Relaxed structures from a DFT study of CH on S's site in free-standing monolayer 2H-WS2

They can include metastable forms and reference structures, such as a clean host or a free molecule. Learned potentials proposed many of the starting structures, and made any amorphous part.

A slab (CHS71W36, charge +2, net moment 1 μB), relaxed in r2SCAN+rVV10:
109
Lattice="19.0199 0 0 -9.5099 16.4717 0 0 0 19" pbc="T T F"
S -0.003 1.825 7.576
S 3.182 1.828 7.681
S 6.352 1.829 7.72
S 9.508 1.826 7.732
S 12.671 1.832 7.724
S 15.842 1.823 7.69
S -1.593 4.602 7.668
S 1.596 4.596 7.669
S 4.761 4.575 7.716
S 7.926 4.577 7.733
S 11.095 4.574 7.734
S 14.254 4.574 7.716
S -3.171 7.327 7.72
S -0.001 7.334 7.706
S 3.173 7.331 7.718
S 6.346 7.322 7.731
S 9.508 7.316 7.736
S 12.675 7.325 7.731
S -4.756 10.062 7.729
S -1.587 10.075 7.723
S 1.589 10.072 7.724
S 4.753 10.062 7.73
S 7.921 10.065 7.732
S 11.099 10.062 7.731
S -6.338 12.808 7.722
S -3.161 12.808 7.725
S -0.001 12.808 7.728
S 3.163 12.81 7.729
S 6.339 12.805 7.724
S 9.507 12.799 7.714
S -7.902 15.544 7.677
S -4.739 15.544 7.707
S 4.733 15.542 7.71
S -1.581 15.557 7.728
S 1.583 15.554 7.73
S 7.906 15.551 7.687
W 0.014 0.036 9.202
W 3.177 0.002 9.246
W -1.531 2.749 9.199
W 1.529 2.732 9.194
W 0.004 5.474 9.239
W 6.332 0.001 9.281
W 12.684 0.006 9.285
W 4.747 2.731 9.265
W 7.926 2.747 9.293
W 11.089 2.741 9.294
W 14.281 2.734 9.269
W 3.164 5.489 9.262
W 6.331 5.49 9.288
W 9.512 5.483 9.298
W 12.686 5.496 9.289
W 15.85 5.479 9.262
W -4.75 8.229 9.289
W -1.581 8.244 9.278
W 1.579 8.237 9.278
W 4.755 8.228 9.29
W 7.927 8.24 9.297
W 11.089 8.235 9.296
W -6.336 10.987 9.289
W -3.175 10.981 9.289
W 0.003 10.975 9.289
W 3.172 10.985 9.291
W 6.331 10.982 9.292
W 9.514 10.978 9.288
W -4.749 13.721 9.28
W -1.581 13.729 9.291
W 1.577 13.724 9.292
W 4.757 13.721 9.284
W 7.933 13.745 9.267
W 11.081 13.738 9.264
W 0.002 16.466 9.293
W 6.32 16.462 9.254
C -0.003 1.814 10.335
S 3.102 1.836 10.792
S 6.324 1.829 10.843
S 12.696 1.833 10.845
S 15.92 1.832 10.793
S -1.557 4.532 10.799
S 1.559 4.523 10.797
S 4.735 4.562 10.83
S 14.28 4.564 10.834
S -3.156 7.305 10.836
S -0.001 7.295 10.824
S 3.158 7.307 10.839
S -1.585 10.063 10.849
S 1.586 10.06 10.85
S -6.35 12.829 10.837
S -3.17 12.813 10.85
S 6.352 12.825 10.841
S 9.509 12.825 10.834
S -7.948 15.605 10.799
S -4.77 15.56 10.832
S 4.761 15.557 10.839
S 7.954 15.61 10.797
S 9.507 1.825 10.857
S 7.917 4.575 10.855
S 11.104 4.572 10.855
S 6.338 7.317 10.855
S 9.508 7.317 10.859
S 12.683 7.321 10.855
S -4.755 10.063 10.852
S 4.752 10.061 10.854
S 7.923 10.074 10.853
S 11.098 10.071 10.853
S -0.003 12.806 10.854
S 3.17 12.814 10.852
S -1.592 15.559 10.851
S 1.591 15.556 10.852
H -0.016 1.802 11.424

A slab (CHS71W36, charge +1), relaxed in r2SCAN+rVV10:
109
Lattice="19.0199 0 0 -9.5099 16.4717 0 0 0 19" pbc="T T F"
S -0.004 1.827 7.573
S 3.187 1.833 7.67
S 6.352 1.829 7.713
S 9.506 1.829 7.728
S 12.675 1.833 7.721
S 15.845 1.819 7.69
S -1.588 4.605 7.664
S 1.598 4.588 7.669
S 4.758 4.576 7.714
S 7.927 4.579 7.728
S 11.096 4.573 7.73
S 14.253 4.574 7.71
S -3.169 7.324 7.717
S 0 7.334 7.702
S 3.176 7.331 7.713
S 6.346 7.32 7.728
S 9.506 7.318 7.732
S 12.678 7.326 7.726
S -4.757 10.064 7.724
S -1.584 10.075 7.719
S 1.591 10.069 7.722
S 4.753 10.063 7.728
S 7.924 10.067 7.73
S 11.099 10.06 7.726
S -6.336 12.809 7.717
S -3.161 12.807 7.719
S -0.002 12.81 7.725
S 3.167 12.811 7.727
S 6.341 12.805 7.721
S 9.504 12.801 7.71
S -7.9 15.538 7.664
S -4.743 15.548 7.702
S 4.733 15.543 7.707
S -1.58 15.559 7.722
S 1.584 15.553 7.727
S 7.913 15.556 7.691
W 0.037 0.038 9.2
W 3.166 0.014 9.239
W 1.53 2.713 9.192
W -1.533 2.758 9.199
W 0.012 5.477 9.238
W 6.333 -0.001 9.276
W 12.682 0.007 9.283
W 4.753 2.733 9.261
W 11.09 2.739 9.29
W 14.287 2.738 9.267
W 7.921 2.75 9.289
W 3.159 5.494 9.261
W 6.333 5.486 9.286
W 9.515 5.486 9.294
W 12.684 5.498 9.285
W 15.849 5.472 9.26
W -4.747 8.231 9.285
W -1.581 8.245 9.275
W 1.582 8.23 9.276
W 4.759 8.229 9.289
W 7.925 8.242 9.294
W 11.09 8.232 9.293
W -6.339 10.989 9.286
W -3.174 10.978 9.285
W 0.006 10.977 9.286
W 3.17 10.986 9.29
W 6.333 10.979 9.291
W 9.519 10.98 9.286
W -4.744 13.724 9.275
W -1.585 13.732 9.287
W 1.578 13.722 9.29
W 4.763 13.723 9.283
W 7.931 13.748 9.268
W 11.079 13.733 9.26
W 0.005 16.469 9.29
W 6.317 16.457 9.255
C -0.011 1.823 10.339
S 3.106 1.838 10.796
S 6.324 1.828 10.842
S 12.698 1.835 10.843
S 15.92 1.831 10.793
S -1.555 4.536 10.8
S 1.561 4.516 10.796
S 4.732 4.561 10.829
S 14.278 4.566 10.834
S -3.155 7.303 10.833
S -0.001 7.296 10.824
S 3.161 7.307 10.842
S -4.756 10.065 10.849
S -1.583 10.064 10.847
S 1.587 10.057 10.848
S -6.348 12.832 10.833
S -3.17 12.813 10.847
S 6.355 12.824 10.843
S 9.509 12.826 10.834
S -7.943 15.601 10.8
S -4.776 15.566 10.825
S -1.592 15.562 10.848
S 4.759 15.558 10.841
S 7.962 15.616 10.794
S 9.505 1.828 10.854
S 7.919 4.576 10.854
S 11.104 4.571 10.852
S 6.339 7.314 10.854
S 9.508 7.319 10.857
S 12.686 7.322 10.852
S 4.751 10.062 10.854
S 7.927 10.075 10.852
S 11.1 10.069 10.852
S -0.004 12.808 10.852
S 3.172 12.815 10.851
S 1.59 15.556 10.85
H -0.059 1.795 11.427

A slab (CHS71W36, charge +1, net moment 2 μB), relaxed in r2SCAN+rVV10:
109
Lattice="19.0199 0 0 -9.5099 16.4717 0 0 0 19" pbc="T T F"
S -0.002 1.831 7.575
S 3.196 1.825 7.667
S 6.349 1.828 7.718
S 9.509 1.831 7.73
S 12.675 1.83 7.722
S 15.832 1.816 7.679
S -1.582 4.597 7.68
S 1.587 4.586 7.683
S 4.76 4.581 7.715
S 7.93 4.577 7.73
S 11.092 4.573 7.731
S 14.257 4.58 7.713
S -3.172 7.324 7.721
S 0 7.342 7.707
S 3.176 7.327 7.721
S 6.341 7.32 7.733
S 9.508 7.321 7.736
S 12.68 7.323 7.731
S -4.756 10.066 7.729
S -1.583 10.072 7.726
S 1.587 10.068 7.729
S 4.754 10.066 7.732
S 7.926 10.064 7.733
S 11.096 10.06 7.73
S -6.334 12.804 7.718
S -3.164 12.805 7.723
S -0.001 12.811 7.728
S 3.169 12.808 7.729
S 6.337 12.803 7.721
S 9.507 12.804 7.715
S -7.908 15.537 7.667
S -4.742 15.548 7.705
S 4.736 15.545 7.707
S 7.917 15.549 7.683
S -1.577 15.554 7.723
S 1.581 15.551 7.727
W 0.023 0.048 9.196
W 3.159 0.006 9.239
W -1.551 2.724 9.201
W 1.556 2.701 9.195
W 0.003 5.501 9.249
W 6.332 16.463 9.249
W 9.513 0 9.291
W 12.678 -0.001 9.282
W 4.747 2.744 9.262
W 7.92 2.745 9.29
W 11.096 2.739 9.291
W 14.283 2.746 9.265
W -3.162 5.474 9.265
W 3.156 5.484 9.267
W 6.339 5.483 9.289
W 9.513 5.491 9.297
W 12.68 5.49 9.288
W -4.749 8.237 9.291
W -1.586 8.237 9.282
W 1.586 8.229 9.283
W 4.755 8.237 9.293
W 7.922 8.237 9.298
W 11.096 8.232 9.297
W -6.343 10.985 9.29
W -3.169 10.978 9.291
W 0.003 10.984 9.291
W 3.168 10.982 9.293
W 6.339 10.98 9.293
W 9.515 10.985 9.289
W -7.928 13.734 9.262
W -4.75 13.727 9.278
W -1.588 13.727 9.289
W 1.584 13.722 9.292
W 4.761 13.728 9.283
W 7.924 13.741 9.267
W -3.168 16.466 9.278
C -0.012 1.837 10.336
S 3.115 1.83 10.799
S 6.321 1.826 10.839
S 12.701 1.831 10.84
S 15.909 1.827 10.798
S -1.553 4.525 10.798
S 1.555 4.513 10.793
S 4.737 4.565 10.833
S 14.279 4.567 10.835
S -3.16 7.302 10.84
S -0.001 7.307 10.836
S 3.163 7.304 10.844
S -6.346 12.829 10.839
S 6.351 12.825 10.845
S 9.51 12.832 10.833
S -7.952 15.604 10.799
S -4.775 15.568 10.825
S 4.765 15.564 10.836
S 7.964 15.613 10.793
S 9.508 1.829 10.854
S 7.922 4.572 10.855
S 11.101 4.57 10.854
S 6.335 7.314 10.855
S 9.509 7.321 10.86
S 12.687 7.318 10.854
S -4.756 10.068 10.854
S -1.583 10.063 10.851
S 1.584 10.059 10.852
S 4.753 10.067 10.857
S 7.928 10.073 10.855
S 11.096 10.069 10.855
S -3.174 12.813 10.85
S -0.003 12.812 10.855
S 3.176 12.815 10.852
S -1.589 15.558 10.85
S 1.589 15.556 10.851
H -0.019 1.844 11.425

A slab (CHS71W36, net moment 1 μB), relaxed in r2SCAN+rVV10:
109
Lattice="19.0199 0 0 -9.5099 16.4717 0 0 0 19" pbc="T T F"
S -0.002 1.828 7.572
S 3.186 1.829 7.669
S 6.348 1.83 7.714
S 9.509 1.83 7.728
S 12.676 1.832 7.719
S 15.842 1.821 7.683
S -1.588 4.601 7.662
S 1.594 4.59 7.667
S 4.759 4.577 7.712
S 7.927 4.577 7.729
S 11.095 4.574 7.73
S 14.257 4.576 7.709
S -3.171 7.324 7.715
S 0.001 7.334 7.701
S 3.175 7.327 7.714
S 6.343 7.321 7.729
S 9.509 7.319 7.733
S 12.678 7.324 7.727
S -4.756 10.065 7.725
S -1.584 10.073 7.72
S 1.589 10.069 7.723
S 4.755 10.064 7.728
S 7.924 10.065 7.73
S 11.097 10.062 7.727
S -6.337 12.808 7.716
S -3.164 12.808 7.72
S 0 12.811 7.726
S 3.168 12.81 7.726
S 6.34 12.807 7.719
S 9.507 12.803 7.709
S -7.903 15.54 7.663
S -4.742 15.55 7.701
S 4.738 15.546 7.704
S -1.58 15.557 7.723
S 1.584 15.555 7.726
S 7.914 15.553 7.683
W 0.026 0.043 9.198
W 3.164 0.005 9.239
W -1.535 2.747 9.197
W 1.54 2.719 9.191
W 0.003 5.481 9.238
W 6.336 0.001 9.277
W 9.512 -0.001 9.29
W 12.685 0.003 9.281
W 4.745 2.737 9.262
W 7.921 2.745 9.289
W 11.096 2.741 9.29
W 14.282 2.742 9.265
W 3.159 5.485 9.261
W 6.336 5.487 9.286
W 9.512 5.488 9.294
W 12.685 5.492 9.285
W 15.856 5.476 9.26
W -4.75 8.233 9.286
W -1.582 8.238 9.275
W 1.585 8.232 9.277
W 4.754 8.231 9.289
W 7.925 8.237 9.295
W 11.094 8.235 9.293
W -6.34 10.986 9.286
W -3.17 10.98 9.286
W 0.002 10.979 9.287
W 3.171 10.982 9.29
W 6.338 10.983 9.29
W 9.514 10.984 9.286
W -4.751 13.727 9.276
W -1.585 13.728 9.287
W 1.583 13.725 9.289
W 4.76 13.728 9.281
W 7.932 13.742 9.265
W 11.085 13.738 9.26
W 6.327 16.462 9.25
C -0.013 1.823 10.34
S 3.104 1.834 10.795
S 6.321 1.829 10.842
S 12.701 1.833 10.842
S 15.92 1.833 10.793
S -1.554 4.53 10.801
S 1.556 4.516 10.796
S 4.734 4.562 10.831
S 14.282 4.566 10.833
S -3.157 7.302 10.835
S 0 7.296 10.825
S 3.16 7.304 10.841
S -4.755 10.065 10.849
S -1.583 10.061 10.847
S 1.586 10.058 10.848
S -6.349 12.831 10.835
S -3.173 12.814 10.847
S 3.175 12.815 10.85
S 6.354 12.827 10.842
S 9.511 12.829 10.834
S -7.949 15.605 10.802
S -4.776 15.567 10.827
S -1.592 15.56 10.848
S 1.591 15.558 10.849
S 4.766 15.562 10.839
S 7.963 15.614 10.795
S 9.508 1.829 10.853
S 7.919 4.574 10.854
S 11.103 4.572 10.852
S 6.336 7.315 10.854
S 9.51 7.319 10.857
S 12.686 7.319 10.852
S 4.754 10.064 10.853
S 7.927 10.073 10.852
S 11.098 10.071 10.852
S -0.002 12.809 10.852
H -0.031 1.821 11.428

A slab (CHS71W36, charge +1), relaxed in HSE06:
109
Lattice="18.9535 0 0 -9.4768 16.4142 0 0 0 19" pbc="T T F"
S -0.003 1.821 7.581
S 3.177 1.83 7.669
S 6.329 1.825 7.715
S 9.473 1.823 7.729
S 12.631 1.827 7.722
S 15.793 1.813 7.695
S -1.584 4.593 7.655
S 1.595 4.573 7.668
S 4.744 4.562 7.717
S 7.899 4.563 7.731
S 11.055 4.557 7.731
S 14.202 4.559 7.708
S -3.159 7.299 7.715
S 0.002 7.308 7.703
S 3.166 7.305 7.715
S 6.323 7.295 7.731
S 9.473 7.292 7.733
S 12.632 7.3 7.724
S -4.74 10.029 7.721
S -1.578 10.041 7.717
S 1.586 10.034 7.723
S 4.737 10.027 7.73
S 7.895 10.03 7.731
S 11.059 10.024 7.724
S -6.315 12.764 7.715
S -3.149 12.763 7.717
S -0.001 12.766 7.725
S 3.157 12.767 7.729
S 6.319 12.76 7.722
S 9.471 12.754 7.708
S -7.869 15.482 7.656
S -4.725 15.497 7.702
S -1.574 15.506 7.723
S 1.579 15.5 7.729
S 4.714 15.488 7.706
S 7.887 15.506 7.695
W 0.05 0.034 9.199
W 3.149 0.009 9.234
W 1.534 2.711 9.187
W -1.524 2.763 9.198
W 0.004 5.456 9.233
W 6.314 0.003 9.274
W 9.48 0 9.287
W 12.64 0.007 9.281
W 4.734 2.725 9.261
W 7.893 2.739 9.288
W 11.053 2.73 9.288
W 14.234 2.734 9.264
W 3.148 5.472 9.261
W 6.314 5.469 9.286
W 9.48 5.469 9.292
W 12.64 5.478 9.281
W 15.795 5.452 9.254
W -4.734 8.204 9.279
W -1.576 8.216 9.269
W 1.58 8.202 9.273
W 4.74 8.201 9.288
W 7.897 8.21 9.292
W 11.053 8.205 9.288
W -6.318 10.947 9.279
W -3.161 10.941 9.279
W 0.004 10.94 9.282
W 3.161 10.945 9.287
W 6.312 10.942 9.288
W 9.485 10.942 9.281
W -4.729 13.677 9.269
W -1.58 13.682 9.282
W 1.574 13.675 9.287
W 4.747 13.679 9.281
W 7.906 13.695 9.264
W 11.04 13.687 9.254
W 6.287 16.396 9.254
C -0.027 1.806 10.334
S 3.095 1.831 10.788
S 6.302 1.822 10.837
S 9.473 1.822 10.848
S 12.654 1.831 10.837
S 15.864 1.827 10.784
S -1.552 4.527 10.8
S 1.554 4.501 10.789
S 4.718 4.547 10.825
S 7.892 4.561 10.849
S 11.066 4.557 10.845
S 14.227 4.553 10.827
S -3.145 7.278 10.822
S -0.002 7.269 10.815
S 3.15 7.282 10.837
S 6.317 7.29 10.849
S 12.641 7.298 10.843
S -4.739 10.03 10.839
S -1.579 10.029 10.838
S 1.58 10.022 10.841
S 4.736 10.027 10.848
S 7.9 10.039 10.845
S 11.062 10.034 10.843
S -6.326 12.786 10.822
S -3.16 12.768 10.838
S -0.005 12.763 10.844
S 3.162 12.77 10.843
S 6.334 12.778 10.836
S 9.478 12.779 10.827
S -7.911 15.542 10.8
S -4.761 15.512 10.816
S -1.587 15.507 10.841
S 1.585 15.503 10.843
S 4.74 15.502 10.84
S 7.935 15.56 10.785
S 9.476 7.294 10.851
H -0.067 1.787 11.419

A slab (CHS71W36, charge +1, net moment 2 μB), relaxed in HSE06:
109
Lattice="18.9535 0 0 -9.4768 16.4142 0 0 0 19" pbc="T T F"
S -0.001 1.824 7.581
S 3.184 1.818 7.666
S 6.326 1.823 7.72
S 9.475 1.824 7.731
S 12.629 1.824 7.722
S 15.775 1.811 7.677
S -1.578 4.581 7.68
S 1.582 4.574 7.684
S 4.746 4.566 7.715
S 7.902 4.561 7.732
S 11.053 4.559 7.733
S 14.206 4.565 7.715
S -3.162 7.3 7.722
S 0 7.319 7.708
S 3.165 7.302 7.722
S 6.32 7.296 7.735
S 9.476 7.295 7.738
S 12.634 7.298 7.733
S -4.74 10.031 7.731
S -1.579 10.037 7.729
S 1.581 10.035 7.731
S 4.738 10.03 7.732
S 7.897 10.028 7.734
S 11.057 10.026 7.732
S -6.314 12.76 7.719
S -3.154 12.762 7.725
S -0.001 12.767 7.73
S 3.156 12.763 7.73
S 6.315 12.758 7.721
S 9.475 12.756 7.714
S -7.881 15.484 7.666
S -4.725 15.494 7.706
S -1.574 15.5 7.725
S 1.574 15.498 7.728
S 4.719 15.49 7.706
S 7.886 15.492 7.681
W 0.022 0.044 9.193
W 3.148 0.007 9.236
W -1.553 2.718 9.195
W 1.554 2.692 9.194
W 0.006 5.486 9.246
W 6.309 16.403 9.244
W 9.477 0 9.289
W 12.634 0.001 9.279
W 4.729 2.737 9.26
W 7.893 2.736 9.289
W 11.057 2.731 9.289
W 14.233 2.736 9.262
W -3.151 5.456 9.263
W 3.148 5.463 9.264
W 6.317 5.466 9.287
W 9.479 5.472 9.296
W 12.635 5.472 9.286
W -4.734 8.208 9.289
W -1.581 8.208 9.28
W 1.58 8.202 9.281
W 4.738 8.208 9.291
W 7.896 8.208 9.296
W 11.056 8.205 9.295
W -6.321 10.946 9.288
W -3.16 10.942 9.289
W 0.002 10.945 9.29
W 3.159 10.943 9.291
W 6.316 10.942 9.29
W 9.481 10.945 9.286
W -7.904 13.686 9.259
W -4.735 13.679 9.276
W -1.582 13.68 9.288
W 1.578 13.675 9.29
W 4.743 13.68 9.279
W 7.899 13.692 9.262
W -3.159 16.411 9.276
C -0.004 1.827 10.332
S 3.105 1.823 10.795
S 6.298 1.822 10.833
S 9.475 1.823 10.849
S 12.655 1.825 10.834
S 15.853 1.82 10.79
S -1.548 4.509 10.79
S 1.551 4.501 10.788
S 4.722 4.549 10.829
S 11.062 4.555 10.849
S 14.229 4.551 10.828
S -3.151 7.278 10.835
S -0.001 7.283 10.831
S 3.152 7.278 10.839
S 12.641 7.293 10.849
S -4.74 10.033 10.848
S -1.579 10.028 10.845
S 1.579 10.025 10.846
S 7.9 10.038 10.85
S -6.327 12.785 10.833
S -3.164 12.77 10.845
S -0.002 12.768 10.85
S 3.164 12.77 10.846
S 6.33 12.781 10.837
S 9.477 12.786 10.827
S -7.925 15.55 10.793
S -4.76 15.514 10.819
S -1.585 15.505 10.845
S 1.583 15.503 10.845
S 4.75 15.509 10.829
S 7.933 15.556 10.787
S 7.894 4.557 10.851
S 6.314 7.29 10.85
S 9.476 7.295 10.856
S 4.738 10.031 10.852
S 11.057 10.036 10.85
H -0.025 1.841 11.419

A slab (CHS71W36, net moment 1 μB), relaxed in HSE06:
109
Lattice="18.9535 0 0 -9.4768 16.4142 0 0 0 19" pbc="T T F"
S -0.001 1.822 7.58
S 3.175 1.824 7.67
S 6.325 1.825 7.714
S 9.476 1.824 7.728
S 12.632 1.825 7.719
S 15.788 1.816 7.688
S -1.583 4.588 7.659
S 1.588 4.574 7.668
S 4.744 4.562 7.713
S 7.899 4.561 7.729
S 11.055 4.559 7.729
S 14.206 4.561 7.709
S -3.161 7.3 7.715
S 0.002 7.309 7.701
S 3.164 7.301 7.714
S 6.32 7.296 7.729
S 9.475 7.294 7.732
S 12.633 7.298 7.726
S -4.739 10.03 7.724
S -1.579 10.037 7.719
S 1.583 10.035 7.722
S 4.739 10.029 7.728
S 7.896 10.029 7.729
S 11.058 10.027 7.726
S -6.315 12.762 7.715
S -3.153 12.764 7.719
S 0.001 12.767 7.725
S 3.157 12.765 7.727
S 6.318 12.762 7.719
S 9.474 12.758 7.709
S -7.874 15.486 7.661
S -4.725 15.497 7.702
S -1.575 15.503 7.723
S 1.578 15.501 7.727
S 4.719 15.491 7.704
S 7.887 15.5 7.688
W 0.034 0.039 9.198
W 3.152 0.002 9.235
W -1.528 2.748 9.196
W 1.539 2.715 9.189
W 0 5.462 9.233
W 6.299 16.402 9.249
W 6.315 0.003 9.272
W 9.477 0.001 9.285
W 12.64 0.003 9.278
W 4.728 2.729 9.258
W 7.893 2.735 9.285
W 11.057 2.733 9.285
W 14.229 2.735 9.262
W 3.148 5.466 9.258
W 6.315 5.47 9.282
W 9.477 5.47 9.29
W 12.64 5.473 9.28
W 15.8 5.458 9.255
W -4.736 8.205 9.281
W -1.577 8.209 9.27
W 1.581 8.204 9.272
W 4.737 8.203 9.284
W 7.897 8.208 9.29
W 11.056 8.207 9.288
W -6.318 10.946 9.281
W -3.159 10.943 9.281
W 0.001 10.942 9.282
W 3.16 10.943 9.285
W 6.316 10.945 9.285
W 9.48 10.945 9.28
W -4.735 13.68 9.27
W -1.58 13.68 9.282
W 1.578 13.677 9.285
W 4.743 13.681 9.278
W 7.905 13.69 9.262
W 11.047 13.69 9.256
C -0.017 1.811 10.334
S 3.094 1.828 10.787
S 6.299 1.823 10.833
S 9.475 1.823 10.844
S 12.655 1.828 10.834
S 15.862 1.829 10.784
S -1.55 4.52 10.796
S 1.551 4.503 10.788
S 4.719 4.548 10.823
S 7.891 4.558 10.844
S 11.063 4.557 10.843
S 14.231 4.552 10.825
S -3.147 7.278 10.825
S 0 7.272 10.815
S 3.149 7.279 10.832
S 6.314 7.291 10.844
S 9.477 7.295 10.848
S 12.641 7.294 10.842
S -4.738 10.031 10.839
S -1.579 10.026 10.837
S 1.579 10.023 10.838
S 4.737 10.029 10.844
S 7.899 10.038 10.843
S 11.058 10.036 10.842
S -6.327 12.785 10.825
S -3.163 12.77 10.837
S -0.002 12.765 10.842
S 3.163 12.769 10.84
S 6.332 12.781 10.834
S 9.479 12.783 10.826
S -7.917 15.547 10.797
S -4.758 15.513 10.817
S -1.587 15.506 10.838
S 1.584 15.504 10.84
S 4.746 15.506 10.833
S 7.934 15.557 10.786
H -0.041 1.802 11.42

A slab (CHS71W36, charge -1), relaxed in r2SCAN+rVV10:
109
Lattice="19.0199 0 0 -9.5099 16.4717 0 0 0 19" pbc="T T F"
S 0.002 1.829 7.569
S 3.186 1.822 7.673
S 6.343 1.829 7.716
S 9.51 1.83 7.725
S 12.678 1.829 7.714
S 15.837 1.823 7.672
S -1.585 4.591 7.672
S 1.587 4.591 7.673
S 4.757 4.576 7.711
S 7.926 4.574 7.726
S 11.095 4.574 7.725
S 14.263 4.576 7.71
S -3.17 7.323 7.714
S 0.001 7.334 7.701
S 3.172 7.323 7.715
S 6.34 7.321 7.726
S 9.51 7.32 7.729
S 12.68 7.321 7.725
S -4.755 10.066 7.725
S -1.585 10.069 7.721
S 1.586 10.069 7.721
S 4.756 10.065 7.725
S 7.925 10.065 7.726
S 11.096 10.066 7.726
S -6.337 12.809 7.716
S -3.167 12.809 7.722
S 0 12.811 7.723
S 3.168 12.809 7.721
S 6.339 12.808 7.714
S 9.511 12.808 7.71
S -7.911 15.547 7.674
S -4.742 15.549 7.702
S 4.744 15.549 7.701
S 7.912 15.547 7.672
S -1.581 15.555 7.721
S 1.582 15.555 7.721
W 3.169 0.001 9.244
W 15.853 0.001 9.242
W 0.001 0.051 9.197
W -1.539 2.719 9.196
W 1.542 2.719 9.197
W 0 5.488 9.242
W 6.338 -0.001 9.277
W 9.511 -0.001 9.286
W 12.684 -0.001 9.276
W 4.742 2.741 9.262
W 7.922 2.742 9.286
W 11.1 2.742 9.285
W 14.28 2.741 9.261
W -3.159 5.48 9.261
W 3.16 5.479 9.262
W 6.335 5.487 9.283
W 9.51 5.488 9.289
W 12.685 5.487 9.282
W -4.75 8.233 9.285
W -1.582 8.233 9.276
W 1.583 8.233 9.276
W 4.751 8.233 9.286
W 7.924 8.236 9.29
W 11.097 8.236 9.289
W -6.339 10.985 9.286
W -3.169 10.981 9.286
W 0.001 10.98 9.285
W 3.17 10.981 9.285
W 6.341 10.985 9.285
W 9.51 10.986 9.283
W -7.928 13.74 9.262
W -4.755 13.729 9.277
W -1.585 13.726 9.285
W 1.586 13.726 9.285
W 4.757 13.729 9.276
W 7.929 13.74 9.262
C 0.002 1.83 10.342
S 3.106 1.832 10.798
S 6.32 1.829 10.838
S 9.511 1.829 10.848
S 12.702 1.829 10.837
S 15.916 1.832 10.796
S -1.554 4.518 10.797
S 1.554 4.517 10.797
S 4.736 4.564 10.831
S 7.92 4.572 10.848
S 11.102 4.572 10.848
S 14.285 4.564 10.83
S -3.159 7.302 10.837
S 0.001 7.3 10.828
S 3.16 7.302 10.838
S 6.335 7.316 10.848
S 12.686 7.316 10.848
S -4.754 10.065 10.848
S -1.584 10.06 10.845
S 1.585 10.06 10.845
S 4.755 10.066 10.848
S 7.926 10.072 10.848
S 11.095 10.072 10.848
S -6.35 12.829 10.838
S -3.174 12.814 10.846
S 0.001 12.811 10.848
S 3.175 12.815 10.845
S 6.351 12.829 10.837
S 9.51 12.833 10.831
S -7.959 15.612 10.797
S -4.772 15.566 10.829
S -1.589 15.558 10.845
S 1.591 15.558 10.845
S 4.773 15.566 10.828
S 7.96 15.611 10.796
S 9.511 7.32 10.851
H 0.001 1.83 11.431

A slab (CHS71W36, charge -1), relaxed in HSE06:
109
Lattice="18.9535 0 0 -9.4768 16.4142 0 0 0 19" pbc="T T F"
S 0.001 1.823 7.575
S 3.175 1.817 7.677
S 6.322 1.823 7.721
S 9.477 1.824 7.732
S 12.632 1.823 7.72
S 15.78 1.817 7.675
S -1.58 4.576 7.675
S 1.581 4.576 7.676
S 4.742 4.561 7.716
S 7.899 4.559 7.734
S 11.055 4.559 7.733
S 14.212 4.561 7.715
S -3.16 7.298 7.72
S 0 7.31 7.707
S 3.161 7.298 7.721
S 6.319 7.296 7.734
S 9.477 7.295 7.738
S 12.635 7.296 7.733
S -4.738 10.031 7.732
S -1.58 10.035 7.728
S 1.58 10.035 7.728
S 4.739 10.03 7.732
S 7.897 10.03 7.733
S 11.057 10.03 7.733
S -6.315 12.763 7.721
S -3.156 12.764 7.728
S 0 12.766 7.731
S 3.156 12.764 7.727
S 6.316 12.763 7.72
S 9.477 12.763 7.716
S -7.882 15.493 7.677
S -4.725 15.495 7.708
S -1.576 15.501 7.728
S 1.576 15.501 7.727
S 4.726 15.495 7.706
S 7.884 15.492 7.676
W 0.001 0.05 9.196
W 3.158 0.001 9.243
W 15.797 0.001 9.241
W -1.536 2.711 9.194
W 1.537 2.711 9.196
W 0 5.469 9.242
W 6.315 -0.001 9.278
W 9.477 -0.001 9.288
W 12.639 -0.001 9.276
W 4.725 2.732 9.263
W 7.894 2.733 9.288
W 11.061 2.733 9.287
W 14.229 2.732 9.261
W -3.149 5.461 9.261
W 3.149 5.461 9.262
W 6.313 5.469 9.286
W 9.477 5.47 9.293
W 12.641 5.469 9.284
W -4.734 8.205 9.287
W -1.577 8.204 9.277
W 1.578 8.205 9.277
W 4.735 8.205 9.288
W 7.896 8.208 9.293
W 11.058 8.208 9.293
W -6.318 10.947 9.288
W -3.158 10.943 9.288
W 0 10.942 9.287
W 3.159 10.943 9.288
W 6.318 10.947 9.288
W 9.477 10.948 9.285
W -7.901 13.692 9.262
W -4.739 13.681 9.278
W -1.579 13.678 9.288
W 1.58 13.679 9.287
W 4.74 13.681 9.277
W 7.901 13.692 9.262
C 0 1.824 10.338
S 3.095 1.826 10.792
S 6.296 1.824 10.834
S 9.477 1.823 10.845
S 12.658 1.824 10.833
S 15.859 1.826 10.79
S -1.55 4.502 10.791
S 1.549 4.503 10.792
S 4.718 4.548 10.828
S 14.236 4.548 10.826
S 7.891 4.556 10.846
S 11.063 4.556 10.846
S -3.148 7.276 10.833
S 0 7.274 10.824
S 3.148 7.276 10.834
S 6.312 7.291 10.846
S 12.642 7.291 10.846
S -4.738 10.031 10.845
S -1.578 10.024 10.842
S 1.579 10.024 10.842
S 4.738 10.031 10.845
S 7.898 10.038 10.846
S 11.056 10.038 10.846
S -6.328 12.785 10.834
S -3.164 12.77 10.843
S 0.001 12.766 10.845
S 3.165 12.771 10.842
S 6.329 12.785 10.834
S 9.477 12.79 10.827
S -4.756 15.513 10.825
S -1.585 15.505 10.842
S 1.586 15.505 10.842
S 4.757 15.513 10.823
S -7.931 15.557 10.791
S 7.932 15.557 10.791
S 9.477 7.295 10.85
H -0.003 1.824 11.425
